Relaxed structures from a DFT study of the hcp Ru(0001) / 12.3 N atoms per nm² / hcp Ru(0001) junction

They can include metastable forms and reference structures, such as a clean host or a free molecule. Learned potentials proposed many of the starting structures, and made any amorphous part.

One of the parted halves (N5Ru45), relaxed in r2SCAN with the first 18 atoms held:
50
Lattice="8.113 0 0 -4.0565 7.0261 0 0 0 34" pbc="T T F"
Ru 0 1.561 6.5
Ru 2.704 1.561 6.5
Ru 5.409 1.561 6.5
Ru -1.352 3.903 6.5
Ru 1.352 3.903 6.5
Ru 4.057 3.903 6.5
Ru -2.704 6.245 6.5
Ru 0 6.245 6.5
Ru 2.704 6.245 6.5
Ru 0 0 8.631
Ru 2.704 0 8.631
Ru 5.409 0 8.631
Ru -1.352 2.342 8.631
Ru 1.352 2.342 8.631
Ru 4.057 2.342 8.631
Ru -2.704 4.684 8.631
Ru 0 4.684 8.631
Ru 2.704 4.684 8.631
Ru -0.008 1.566 10.732
Ru 2.704 1.551 10.733
Ru 5.41 1.561 10.74
Ru 1.361 3.907 10.732
Ru -2.697 6.248 10.749
Ru 0 6.247 10.738
Ru 2.703 6.243 10.74
Ru -1.353 3.895 10.75
Ru 4.05 3.907 10.75
Ru 0.014 0.011 12.874
Ru 5.408 0 12.894
Ru 1.352 2.341 12.876
Ru 4.041 2.347 12.876
Ru 6.738 2.343 12.944
Ru -2.704 4.684 12.885
Ru 0.004 4.667 12.875
Ru 2.717 4.702 12.945
Ru -1.341 7.005 12.944
Ru 0.021 1.609 14.997
Ru 2.649 1.554 14.997
Ru 1.385 3.857 14.997
Ru 5.373 1.563 15.072
Ru -1.349 3.876 15.072
Ru 4.033 3.913 15.073
Ru 0.015 6.208 15.071
Ru -2.681 6.26 15.073
Ru 2.728 6.273 15.071
N 0.057 0.14 16.144
N 3.908 2.317 16.142
N 0.095 4.563 16.144
N -2.703 4.684 16.175
N 1.354 7.022 16.17

One of the parted halves (N2Ru45), relaxed in r2SCAN with the first 18 atoms held:
47
Lattice="8.113 0 0 -4.0565 7.0261 0 0 0 34" pbc="T T F"
Ru -0.001 1.556 24.517
Ru 2.704 1.556 24.517
Ru 5.408 1.556 24.517
Ru -1.353 3.898 24.517
Ru 1.352 3.898 24.517
Ru 4.056 3.898 24.517
Ru -2.705 6.24 24.517
Ru -0.001 6.24 24.517
Ru 2.704 6.24 24.517
Ru 1.352 2.337 26.648
Ru 4.056 2.337 26.648
Ru 6.76 2.337 26.648
Ru -0.001 4.679 26.648
Ru 2.704 4.679 26.648
Ru 5.408 4.679 26.648
Ru -1.353 7.021 26.648
Ru 1.352 7.021 26.648
Ru 4.056 7.021 26.648
N 2.704 1.553 17.126
N 2.704 6.235 17.118
Ru 0.027 0.013 18.146
Ru 5.38 0.013 18.146
Ru 1.28 2.379 18.111
Ru 4.127 2.379 18.111
Ru 2.704 4.642 18.148
Ru -1.353 6.935 18.11
Ru -1.353 2.405 18.189
Ru -2.645 4.646 18.189
Ru -0.061 4.646 18.189
Ru 0.009 1.56 20.217
Ru 5.399 1.56 20.217
Ru -1.353 3.898 20.244
Ru 1.353 3.89 20.217
Ru 4.054 3.89 20.217
Ru -2.698 6.247 20.217
Ru -0.008 6.247 20.217
Ru 2.704 1.558 20.311
Ru 2.704 6.242 20.26
Ru 1.345 2.341 22.386
Ru 4.062 2.341 22.385
Ru 6.76 2.333 22.401
Ru 0.004 4.682 22.401
Ru 2.704 4.682 22.405
Ru 5.403 4.682 22.401
Ru -1.353 7.014 22.385
Ru 1.353 7.02 22.405
Ru 4.055 7.02 22.405
